Relaxed structures: P63/mmc NiSb(10-11) on Fm-3m TaN(100)

4 cells of NiSb(10-11) on 10 of TaN(100), with [1-10-1] along [010]; the film is strained by +3.6% and −3.1% in the plane and +0.1% along its normal. The learned potential PET-MAD placed the film on the substrate, for up to three pairs of terminations. DFT then relaxed up to 6 Å on each side of the interface, with the rest of the substrate held and the rest of the film rigid, and the same atoms of each slab alone.

The interface (60 N, 40 Ni, 40 Sb and 60 Ta atoms), relaxed in r2SCAN+rVV10:
200
Lattice="-6.2063 6.2063 0 -9.3095 -6.2063 0 0 0 40.32" pbc="T T F"
N -9.587 -3.204 7.215
N -6.484 -3.204 7.215
N -12.69 -0.101 7.215
N -9.587 -0.101 7.215
N -6.484 -0.101 7.215
N -3.381 -0.101 7.215
N -0.277 -0.101 7.215
N -9.587 3.003 7.215
N -6.484 3.003 7.215
N -3.381 3.003 7.215
Ta -8.037 -4.759 7.577
Ta -11.14 -1.655 7.577
Ta -8.037 -1.655 7.577
Ta -4.934 -1.656 7.577
Ta -11.14 1.448 7.577
Ta -8.037 1.448 7.577
Ta -4.934 1.448 7.577
Ta -1.831 1.448 7.577
Ta -8.037 4.551 7.577
Ta -4.934 4.551 7.577
Ta -9.547 -3.182 9.502
Ta -6.444 -3.182 9.502
Ta -12.65 -0.079 9.502
Ta -9.547 -0.079 9.502
Ta -6.444 -0.078 9.502
Ta -3.341 -0.078 9.502
Ta -0.238 -0.079 9.502
Ta -9.547 3.025 9.502
Ta -6.444 3.025 9.502
Ta -3.341 3.025 9.502
N -7.995 -4.73 9.753
N -11.098 -1.627 9.753
N -7.995 -1.627 9.753
N -4.892 -1.627 9.753
N -11.098 1.476 9.753
N -7.995 1.476 9.753
N -4.892 1.476 9.753
N -1.789 1.476 9.753
N -7.995 4.58 9.753
N -4.892 4.58 9.753
N -9.61 -3.196 11.757
N -6.507 -3.196 11.757
N -12.714 -0.093 11.757
N -9.61 -0.093 11.757
N -6.507 -0.093 11.757
N -3.404 -0.093 11.757
N -0.301 -0.093 11.757
N -9.61 3.011 11.757
N -6.507 3.011 11.757
N -3.404 3.011 11.757
Ta -8.05 -4.745 11.968
Ta -11.154 -1.641 11.968
Ta -8.05 -1.641 11.968
Ta -4.947 -1.641 11.968
Ta -11.154 1.462 11.968
Ta -8.05 1.462 11.968
Ta -4.947 1.462 11.968
Ta -1.844 1.462 11.968
Ta -8.05 4.565 11.968
Ta -4.947 4.565 11.968
Ta -12.538 -0.235 13.95
Ta -9.432 -3.33 13.957
Ta -6.406 -3.322 13.962
Ta -6.274 -0.151 13.967
Ta -9.435 -0.109 13.96
Ta -3.464 -0.128 14.004
Ta -0.148 0.031 13.983
Ta -9.381 2.945 13.96
Ta -6.557 2.934 14.019
Ta -3.212 3.126 14.004
N -4.836 -1.845 14.149
N -4.825 1.606 14.102
N -4.969 4.504 14.098
N -7.943 4.681 14.113
N -10.86 -1.684 14.181
N -7.894 -1.713 14.154
N -10.992 1.395 14.211
N -1.826 1.416 14.191
N -7.834 -4.849 14.264
N -7.915 1.306 14.264
N -6.396 -3.257 16.196
N -9.477 -3.235 16.192
N -3.252 -0.197 16.202
N -12.556 -0.077 16.196
N -9.486 -0.149 16.228
N -6.558 -0.073 16.177
N -3.341 2.835 16.208
N -9.632 3.013 16.244
N -6.233 2.98 16.248
N -6.364 6.015 16.226
Ta -4.952 -1.603 16.313
Ta -4.905 1.247 16.26
Ta -7.924 4.369 16.265
Ta -4.666 4.537 16.263
Ta -11.112 -1.749 16.353
Ta -7.895 -1.695 16.38
Ta -7.951 -4.788 16.536
Ta -11.059 1.391 16.482
Ta -1.739 1.419 16.453
Ta -7.966 1.571 16.456
N -4.778 1.46 18.316
N -4.785 -1.673 18.402
N -10.965 -1.614 18.442
Ta -6.33 -0.186 18.385
Ta -3.153 -0.075 18.395
Ta -12.622 0.017 18.439
Ta -3.134 3.03 18.439
N -4.824 4.486 18.352
N -7.887 4.56 18.428
N -7.969 -1.677 18.479
Ta -9.479 -0.036 18.456
Ta -0.192 0.032 18.452
Ta -9.502 2.955 18.471
Ta -6.449 3.063 18.503
N -10.741 -4.477 18.591
N -7.891 -4.308 18.601
N -11.294 1.746 18.57
N -7.841 1.417 18.737
Ta -9.459 -2.959 19.371
Ta -6.383 -2.984 19.375
Ni -2.364 1.305 20.306
Ni -10.511 1.355 20.32
Ni -7.975 -5.083 20.358
Ni -6.61 1.349 20.412
Sb -13.905 -1.134 21.311
Sb -2.384 -1.032 21.314
Sb -10.031 -0.947 21.329
Ni -11.866 -2.71 21.444
Sb -6.219 -0.956 21.351
Ni -4.271 -2.693 21.519
Ni -6.542 3.524 21.487
Ni -8.02 -2.751 21.609
Sb -4.468 1.751 21.726
Sb -9.867 -4.479 21.939
Sb -8.518 1.865 21.908
Sb -12.329 1.733 21.962
Ni -12.052 -0.639 23.046
Ni -4.328 -0.586 23.036
Ni -8.188 -0.532 23.012
Ni -6.67 5.573 23.038
Sb -11.882 -2.941 24.142
Sb -6.466 3.266 24.149
Sb -8.018 -2.88 24.204
Sb -10.366 3.31 24.181
Ni -8.365 1.59 24.448
Ni -4.447 1.599 24.363
Ni -9.85 -4.65 24.457
Ni -12.207 1.557 24.462
Sb -14.06 -0.188 24.661
Sb -10.182 -0.157 24.694
Sb -6.314 -0.111 24.683
Sb -2.438 -0.148 24.669
Ni -10.003 -2.482 25.846
Ni -6.124 -2.483 25.846
Ni -8.451 3.724 25.846
Ni -4.572 3.724 25.846
Sb -9.836 -4.818 27.012
Sb -12.163 1.388 27.012
Sb -8.284 1.388 27.012
Sb -4.405 1.388 27.012
Ni -14.016 -0.33 27.258
Ni -10.137 -0.33 27.258
Ni -6.258 -0.33 27.258
Ni -2.379 -0.33 27.258
Sb -11.99 -2.048 27.504
Sb -8.111 -2.048 27.504
Sb -4.232 -2.048 27.504
Sb -6.56 4.159 27.504
Ni -7.934 -4.38 28.641
Ni -10.261 1.826 28.641
Ni -6.382 1.826 28.641
Ni -2.503 1.826 28.641
Sb -13.962 -0.494 29.867
Sb -10.083 -0.494 29.867
Sb -6.204 -0.494 29.867
Sb -2.325 -0.494 29.867
Ni -11.928 -2.231 30.089
Ni -8.049 -2.231 30.089
Ni -4.17 -2.231 30.089
Ni -6.497 3.975 30.089
Sb -9.913 -3.924 30.266
Sb -6.034 -3.924 30.266
Sb -8.361 2.282 30.266
Sb -4.483 2.282 30.266
Ni -12.063 -0.067 31.482
Ni -8.184 -0.067 31.482
Ni -4.305 -0.067 31.482
Ni -0.426 -0.067 31.482
Ni -9.812 -4.054 32.697
Sb -11.773 -2.432 32.698
Sb -7.894 -2.432 32.698
Sb -4.016 -2.432 32.698
Ni -12.139 2.152 32.697
Ni -8.26 2.153 32.697
Ni -4.381 2.152 32.697
Sb -6.343 3.775 32.698
Sb -14.056 0.509 33.173
Sb -10.178 0.509 33.173
Sb -6.298 0.509 33.173
Sb -2.42 0.509 33.173

The slab of Fm-3m TaN(100) alone (60 N and 60 Ta atoms), relaxed in r2SCAN+rVV10:
120
Lattice="-6.2063 6.2063 0 -9.3095 -6.2063 0 0 0 25.6" pbc="T T F"
N -9.587 -3.204 7.035
N -6.484 -3.204 7.035
N -12.69 -0.101 7.035
N -9.587 -0.101 7.035
N -6.484 -0.101 7.035
N -3.381 -0.101 7.035
N -0.277 -0.101 7.035
N -9.587 3.003 7.035
N -6.484 3.003 7.035
N -3.381 3.003 7.035
Ta -8.037 -4.759 7.396
Ta -11.14 -1.655 7.396
Ta -8.037 -1.655 7.396
Ta -4.934 -1.656 7.396
Ta -11.14 1.448 7.396
Ta -8.037 1.448 7.396
Ta -4.934 1.448 7.396
Ta -1.831 1.448 7.396
Ta -8.037 4.551 7.396
Ta -4.934 4.551 7.396
Ta -9.547 -3.182 9.322
Ta -6.444 -3.182 9.322
Ta -12.65 -0.079 9.322
Ta -9.547 -0.079 9.322
Ta -6.444 -0.078 9.322
Ta -3.341 -0.078 9.322
Ta -0.238 -0.079 9.322
Ta -9.547 3.025 9.322
Ta -6.444 3.025 9.322
Ta -3.341 3.025 9.322
N -7.995 -4.73 9.573
N -11.098 -1.627 9.573
N -7.995 -1.627 9.573
N -4.892 -1.627 9.573
N -11.098 1.476 9.573
N -7.995 1.476 9.573
N -4.892 1.476 9.573
N -1.789 1.476 9.573
N -7.995 4.58 9.573
N -4.892 4.58 9.573
N -9.61 -3.196 11.576
N -6.507 -3.196 11.576
N -12.714 -0.093 11.576
N -9.61 -0.093 11.576
N -6.507 -0.093 11.576
N -3.404 -0.093 11.576
N -0.301 -0.093 11.576
N -9.61 3.011 11.576
N -6.507 3.011 11.576
N -3.404 3.011 11.576
Ta -8.05 -4.745 11.788
Ta -11.154 -1.641 11.788
Ta -8.05 -1.641 11.788
Ta -4.947 -1.641 11.788
Ta -11.154 1.462 11.788
Ta -8.05 1.462 11.788
Ta -4.947 1.462 11.788
Ta -1.844 1.462 11.788
Ta -8.05 4.565 11.788
Ta -4.947 4.565 11.788
Ta -9.257 -3.33 13.749
Ta -6.155 -3.33 13.749
Ta -12.36 -0.227 13.749
Ta -9.259 -0.227 13.749
Ta -6.154 -0.225 13.75
Ta -3.049 -0.226 13.748
Ta -9.257 2.878 13.75
Ta -6.152 2.877 13.748
Ta -3.053 2.873 13.75
Ta -6.157 5.976 13.75
N -7.722 -4.875 14.038
N -10.825 -1.772 14.038
N -7.719 -1.773 14.038
N -4.619 -1.77 14.038
N -10.822 1.33 14.038
N -7.722 1.333 14.038
N -4.617 1.33 14.041
N -1.512 1.331 14.04
N -7.721 4.433 14.041
N -4.616 4.434 14.039
N -9.344 -3.282 16.021
N -6.236 -3.28 16.021
N -12.447 -0.179 16.021
N -9.339 -0.177 16.021
N -6.244 -0.177 16.022
N -3.134 -0.179 16.022
N -9.348 2.926 16.023
N -6.237 2.924 16.022
N -3.138 2.928 16.024
N -6.241 6.032 16.024
Ta -7.792 -4.838 16.242
Ta -10.895 -1.735 16.241
Ta -7.797 -1.739 16.242
Ta -4.692 -1.733 16.241
Ta -10.9 1.363 16.242
Ta -7.795 1.371 16.241
Ta -4.692 1.362 16.243
Ta -1.591 1.369 16.241
Ta -7.795 4.465 16.243
Ta -4.694 4.473 16.241
Ta -9.247 -3.394 18.162
Ta -6.145 -3.392 18.161
Ta -12.35 -0.29 18.162
Ta -9.248 -0.289 18.162
Ta -6.14 -0.288 18.163
Ta -3.036 -0.287 18.163
Ta -9.243 2.815 18.163
Ta -6.14 2.815 18.163
Ta -3.04 2.81 18.163
Ta -6.143 5.913 18.163
N -7.708 -4.935 18.562
N -10.811 -1.832 18.561
N -7.707 -1.83 18.56
N -4.603 -1.832 18.558
N -10.81 1.273 18.56
N -7.706 1.271 18.559
N -4.602 1.272 18.566
N -1.497 1.27 18.561
N -7.705 4.375 18.566
N -4.601 4.373 18.561

The strained slab of P63/mmc NiSb(10-11) alone (40 Ni and 40 Sb atoms), relaxed in r2SCAN+rVV10:
80
Lattice="-6.2063 6.2063 0 -9.3095 -6.2063 0 0 0 25.6" pbc="T T F"
Ni -8.216 -4.933 6.485
Ni -10.544 1.273 6.485
Ni -6.665 1.273 6.485
Ni -2.786 1.274 6.485
Sb -14.126 -1.058 7.135
Sb -10.247 -1.058 7.135
Sb -6.368 -1.058 7.135
Sb -2.489 -1.058 7.135
Ni -12.143 -2.649 7.656
Ni -8.264 -2.649 7.656
Ni -4.385 -2.649 7.656
Ni -6.712 3.558 7.656
Sb -10.163 -4.326 7.769
Sb -12.49 1.881 7.769
Sb -8.612 1.881 7.769
Sb -4.732 1.881 7.769
Ni -12.266 -0.485 8.921
Ni -8.387 -0.485 8.921
Ni -4.508 -0.485 8.921
Ni -6.836 5.721 8.921
Sb -12.069 -2.786 10.153
Sb -8.19 -2.786 10.154
Sb -4.311 -2.786 10.154
Sb -6.639 3.42 10.154
Ni -10.048 -4.518 10.349
Ni -12.375 1.689 10.349
Ni -8.496 1.689 10.349
Ni -4.617 1.689 10.349
Sb -14.244 -0.031 10.554
Sb -10.365 -0.031 10.554
Sb -6.486 -0.031 10.554
Sb -2.607 -0.03 10.554
Ni -10.174 -2.351 11.764
Ni -6.295 -2.351 11.764
Ni -8.622 3.855 11.764
Ni -4.743 3.855 11.764
Sb -10.007 -4.687 12.93
Sb -12.334 1.52 12.93
Sb -8.455 1.52 12.93
Sb -4.577 1.52 12.93
Ni -14.187 -0.198 13.176
Ni -10.308 -0.198 13.176
Ni -6.429 -0.198 13.176
Ni -2.55 -0.198 13.176
Sb -12.162 -1.916 13.422
Sb -8.283 -1.916 13.422
Sb -4.404 -1.916 13.422
Sb -6.731 4.29 13.422
Ni -8.105 -4.248 14.559
Ni -10.432 1.958 14.559
Ni -6.553 1.958 14.559
Ni -2.674 1.958 14.559
Sb -14.133 -0.362 15.785
Sb -10.254 -0.362 15.785
Sb -6.375 -0.362 15.785
Sb -2.496 -0.362 15.785
Ni -12.099 -2.099 16.007
Ni -8.22 -2.099 16.007
Ni -4.341 -2.099 16.007
Ni -6.668 4.107 16.007
Sb -10.084 -3.793 16.184
Sb -6.205 -3.793 16.184
Sb -8.533 2.414 16.184
Sb -4.654 2.414 16.184
Ni -12.234 0.065 17.4
Ni -8.355 0.065 17.4
Ni -4.476 0.065 17.4
Ni -0.598 0.065 17.4
Ni -9.983 -3.922 18.615
Ni -6.104 -3.922 18.615
Sb -11.944 -2.3 18.616
Sb -8.066 -2.3 18.616
Sb -4.187 -2.3 18.616
Ni -8.431 2.284 18.615
Ni -4.552 2.284 18.615
Sb -6.514 3.906 18.616
Sb -14.227 0.641 19.091
Sb -10.349 0.641 19.091
Sb -6.47 0.641 19.091
Sb -2.591 0.641 19.091

The interface (60 N, 40 Ni, 40 Sb and 60 Ta atoms), relaxed in r2SCAN+rVV10:
200
Lattice="-6.2063 6.2063 0 -9.3095 -6.2063 0 0 0 40.32" pbc="T T F"
N -9.587 -3.204 6.948
N -6.484 -3.204 6.948
N -12.69 -0.101 6.948
N -9.587 -0.101 6.948
N -6.484 -0.101 6.948
N -3.381 -0.101 6.948
N -0.277 -0.101 6.948
N -9.587 3.003 6.948
N -6.484 3.003 6.948
N -3.381 3.003 6.948
Ta -8.037 -4.759 7.309
Ta -11.14 -1.655 7.309
Ta -8.037 -1.655 7.309
Ta -4.934 -1.656 7.309
Ta -11.14 1.448 7.309
Ta -8.037 1.448 7.309
Ta -4.934 1.448 7.309
Ta -1.831 1.448 7.309
Ta -8.037 4.551 7.309
Ta -4.934 4.551 7.309
Ta -9.547 -3.182 9.235
Ta -6.444 -3.182 9.235
Ta -12.65 -0.079 9.235
Ta -9.547 -0.079 9.235
Ta -6.444 -0.078 9.235
Ta -3.341 -0.078 9.235
Ta -0.238 -0.079 9.235
Ta -9.547 3.025 9.235
Ta -6.444 3.025 9.235
Ta -3.341 3.025 9.235
N -7.995 -4.73 9.486
N -11.098 -1.627 9.486
N -7.995 -1.627 9.486
N -4.892 -1.627 9.486
N -11.098 1.476 9.486
N -7.995 1.476 9.486
N -4.892 1.476 9.486
N -1.789 1.476 9.486
N -7.995 4.58 9.486
N -4.892 4.58 9.486
N -9.61 -3.196 11.489
N -6.507 -3.196 11.489
N -12.714 -0.093 11.489
N -9.61 -0.093 11.489
N -6.507 -0.093 11.489
N -3.404 -0.093 11.489
N -0.301 -0.093 11.489
N -9.61 3.011 11.489
N -6.507 3.011 11.489
N -3.404 3.011 11.489
Ta -8.05 -4.745 11.7
Ta -11.154 -1.641 11.7
Ta -8.05 -1.641 11.7
Ta -4.947 -1.641 11.7
Ta -11.154 1.462 11.7
Ta -8.05 1.462 11.7
Ta -4.947 1.462 11.7
Ta -1.844 1.462 11.7
Ta -8.05 4.565 11.7
Ta -4.947 4.565 11.7
Ta -9.337 -3.329 13.706
Ta -6.233 -3.301 13.676
Ta -12.432 -0.231 13.678
Ta -9.357 -0.208 13.668
Ta -6.188 -0.196 13.698
Ta -3.169 -0.237 13.695
Ta -9.307 2.919 13.683
Ta -6.242 2.878 13.69
Ta -3.115 2.938 13.689
Ta -6.181 6.053 13.661
N -7.748 -4.844 13.925
N -10.871 -1.765 13.95
N -7.796 -1.738 13.938
N -7.791 1.324 13.899
N -1.611 1.336 13.917
N -10.896 1.359 13.948
N -7.756 4.479 13.921
N -4.691 -1.787 13.965
N -4.657 1.375 13.959
N -4.709 4.442 13.955
N -9.379 -3.309 15.931
N -6.387 -3.259 15.946
N -3.244 -0.29 15.928
N -12.529 -0.237 15.917
N -9.459 -0.109 15.926
N -6.219 6.108 15.888
N -6.199 -0.136 15.991
N -9.318 2.928 15.983
N -6.347 2.852 15.975
N -3.096 2.996 16.001
Ta -7.869 1.239 16.089
Ta -1.676 1.286 16.138
Ta -7.764 4.602 16.134
Ta -7.77 -4.855 16.159
Ta -4.795 -1.832 16.191
Ta -10.885 -1.65 16.172
Ta -7.878 -1.654 16.182
Ta -11.033 1.421 16.164
Ta -4.622 1.401 16.198
Ta -4.828 4.445 16.192
N -7.802 1.434 18.138
N -7.883 -4.8 18.226
Ta -6.28 -3.254 18.233
Ta -9.222 -0.363 18.226
Ta -6.309 -0.369 18.231
Ta -12.318 -0.139 18.197
Ta -3.205 -0.048 18.188
N -1.495 1.436 18.241
Ta -9.492 2.906 18.197
Ta -6.098 2.929 18.217
Ta -3.198 2.899 18.23
N -7.854 4.403 18.237
Ta -6.239 5.959 18.16
N -7.929 -1.997 18.314
N -10.817 -1.893 18.265
N -10.819 1.326 18.345
N -4.648 -1.699 18.398
N -4.83 1.299 18.392
N -4.593 4.539 18.4
Ta -9.408 -3.332 19.09
Sb -7.615 -0.051 20.897
Sb -9.235 -6.145 21.007
Sb -11.597 -0.086 20.989
Sb -3.696 -0.052 21.015
Sb -11.491 -3.33 21.222
Ni -9.507 -1.688 21.165
Ni -5.654 -1.674 21.215
Sb -9.817 2.906 21.197
Sb -6.084 2.86 21.198
Sb -7.475 -3.35 21.251
Ni -13.466 -1.713 21.363
Ni -7.954 4.547 21.429
Ni -9.649 0.61 22.471
Ni -5.736 0.624 22.504
Ni -13.514 0.609 22.573
Ni -1.875 0.633 22.604
Sb -9.45 -1.72 23.704
Sb -5.571 -1.714 23.723
Sb -13.337 -1.705 23.803
Sb -7.902 4.498 23.834
Ni -11.332 -3.404 23.92
Ni -7.43 -3.416 23.917
Ni -9.732 2.774 23.904
Ni -5.891 2.787 23.902
Sb -9.294 -5.111 24.223
Sb -7.737 1.035 24.169
Sb -11.599 1.068 24.196
Sb -3.873 1.072 24.21
Ni -11.407 -1.275 25.382
Ni -7.566 -1.284 25.376
Ni -3.704 -1.287 25.394
Ni -5.995 4.921 25.412
Sb -11.254 -3.61 26.535
Sb -7.375 -3.61 26.535
Sb -9.703 2.596 26.535
Sb -5.824 2.596 26.535
Ni -9.228 -5.328 26.781
Ni -11.555 0.878 26.781
Ni -7.676 0.878 26.781
Ni -3.797 0.878 26.781
Sb -13.409 -0.839 27.027
Sb -9.53 -0.839 27.027
Sb -5.651 -0.839 27.027
Sb -1.772 -0.839 27.027
Ni -9.363 -3.175 28.195
Ni -5.484 -3.175 28.195
Ni -7.811 3.031 28.195
Ni -3.932 3.031 28.195
Sb -9.177 -5.491 29.381
Sb -11.504 0.716 29.381
Sb -7.625 0.716 29.381
Sb -3.746 0.716 29.381
Ni -13.36 -1.002 29.598
Ni -9.481 -1.002 29.598
Ni -5.602 -1.002 29.598
Ni -1.723 -1.002 29.598
Sb -11.334 -2.735 29.795
Sb -7.455 -2.735 29.795
Sb -9.782 3.471 29.795
Sb -5.903 3.471 29.795
Ni -13.482 1.158 31.014
Ni -9.604 1.158 31.014
Ni -5.725 1.158 31.014
Ni -1.846 1.158 31.014
Sb -13.253 -1.221 32.163
Sb -9.374 -1.221 32.163
Sb -5.495 -1.221 32.163
Sb -7.822 4.985 32.163
Ni -11.269 -2.89 32.305
Ni -7.39 -2.89 32.305
Ni -9.717 3.316 32.305
Ni -5.838 3.316 32.305
Sb -9.287 -4.47 32.78
Sb -11.615 1.737 32.78
Sb -7.736 1.737 32.78
Sb -3.857 1.737 32.78
Ni -11.327 -0.576 33.445
Ni -7.448 -0.576 33.445
Ni -3.569 -0.575 33.445
Ni -5.896 5.631 33.445

The strained slab of P63/mmc NiSb(10-11) alone (40 Ni and 40 Sb atoms), relaxed in r2SCAN+rVV10:
80
Lattice="-6.2063 6.2063 0 -9.3095 -6.2063 0 0 0 25.6" pbc="T T F"
Sb -15.463 0.02 6.511
Sb -11.584 0.02 6.51
Sb -7.705 0.02 6.511
Sb -3.826 0.02 6.511
Sb -11.526 -3.239 6.961
Sb -7.646 -3.24 6.961
Ni -13.497 -1.607 6.989
Ni -9.617 -1.607 6.989
Ni -5.738 -1.607 6.988
Sb -9.974 2.967 6.961
Sb -6.095 2.967 6.961
Ni -8.066 4.599 6.988
Ni -13.587 0.656 8.165
Ni -9.708 0.656 8.165
Ni -5.829 0.656 8.165
Ni -1.95 0.656 8.166
Sb -13.397 -1.679 9.412
Sb -9.518 -1.679 9.412
Sb -5.639 -1.679 9.412
Sb -7.966 4.528 9.412
Ni -11.384 -3.376 9.595
Ni -7.505 -3.376 9.595
Ni -9.832 2.83 9.595
Ni -5.954 2.83 9.595
Sb -9.358 -5.113 9.793
Sb -11.685 1.093 9.793
Sb -7.806 1.093 9.793
Sb -3.928 1.094 9.793
Ni -11.507 -1.217 11.052
Ni -7.628 -1.217 11.052
Ni -3.749 -1.217 11.052
Ni -6.076 4.989 11.052
Sb -11.325 -3.564 12.18
Sb -7.446 -3.564 12.18
Sb -9.773 2.642 12.18
Sb -5.894 2.642 12.18
Ni -9.299 -5.282 12.426
Ni -11.626 0.924 12.426
Ni -7.747 0.924 12.426
Ni -3.868 0.924 12.426
Sb -13.479 -0.793 12.672
Sb -9.601 -0.793 12.672
Sb -5.722 -0.793 12.672
Sb -1.843 -0.793 12.672
Ni -9.433 -3.13 13.839
Ni -5.554 -3.13 13.839
Ni -7.882 3.077 13.839
Ni -4.003 3.077 13.839
Sb -9.248 -5.445 15.026
Sb -11.575 0.761 15.026
Sb -7.696 0.762 15.026
Sb -3.817 0.761 15.026
Ni -13.431 -0.956 15.243
Ni -9.552 -0.956 15.243
Ni -5.673 -0.956 15.243
Ni -1.794 -0.956 15.243
Sb -11.405 -2.689 15.44
Sb -7.526 -2.689 15.44
Sb -9.853 3.517 15.44
Sb -5.974 3.517 15.44
Ni -13.553 1.204 16.659
Ni -9.674 1.204 16.659
Ni -5.795 1.204 16.659
Ni -1.917 1.204 16.659
Sb -13.323 -1.176 17.808
Sb -9.445 -1.176 17.808
Sb -5.566 -1.176 17.808
Sb -7.893 5.031 17.808
Ni -11.34 -2.845 17.95
Ni -7.461 -2.845 17.95
Ni -9.788 3.362 17.95
Ni -5.909 3.362 17.95
Sb -9.358 -4.424 18.425
Sb -11.686 1.783 18.425
Sb -7.807 1.783 18.425
Sb -3.928 1.783 18.425
Ni -11.398 -0.53 19.09
Ni -7.519 -0.53 19.09
Ni -3.64 -0.53 19.09
Ni -5.967 5.677 19.09
